Tetragonal Na4Ca2CS2 from first principles

Na4Ca2CS2 was built from Na4Ca2CTe2 (P4/mmm; itself a randomly generated crystal) by replacing Te by S.

Structure relaxed by PBEsol in our DFT code. Relaxed separately: the machine-learned potential PET-MAD-S 1.6.

Computing times, on virtual CPUs of a shared Intel Xeon (Granite Rapids) server
Method | k-points | One run
PBEsol (our DFT code) | 6×6×4 | 10 s on 1 CPU
HSE03 (VASP) | 3×3×2 | not given
PET-MAD-S 1.6 | n/a | under 1 s on 1 CPU
One run is the wall time to compute the 9-atom cell from scratch, at fixed geometry with those k-points, plus any analysis of its bands, orbitals and charges, which differs between methods.

The density of states is a broadened average over interpolated bands, and can be 20% or more from the value at the Fermi level itself. The formation energy's elemental references include diamond-cubic C and the S8 molecule.

Property | PBEsol | PET-MAD-S 1.6
Formation energy (eV/atom) | −0.472 | −0.618
Volume per atom (Å³) | 22.51 | 22.91
Bulk modulus (GPa) | 35 | 35
Density of states at E_F (states/eV per atom) | 0.17 | n/a
Shear modulus (GPa) | 19 | 18
Highest phonon at Γ (cm⁻¹) | 446 | 485

It has no band gap in PBEsol.

At 0 K, PBEsol finds it unstable, with imaginary vibration at the zone centre (down to 43i cm⁻¹).

The crystal is tetragonal (P4/mmm). Its primitive cell in JSON:
{"lattice_angstrom": [[5.094, 0.0, 0.0], [0.0, 5.094, 0.0], [0.0, 0.0, 7.8078]], "species": ["C", "Na", "Na", "Na", "Na", "Ca", "Ca", "S", "S"], "fractional": [[0.0, 0.0, 0.0], [0.5, 0.5, 0.3269], [0.5, 0.5, 0.6731], [0.5, 0.0, 0.0], [0.0, 0.5, 0.0], [0.0, 0.0, 0.3103], [0.0, 0.0, 0.6897], [0.0, 0.5, 0.5], [0.5, 0.0, 0.5]]}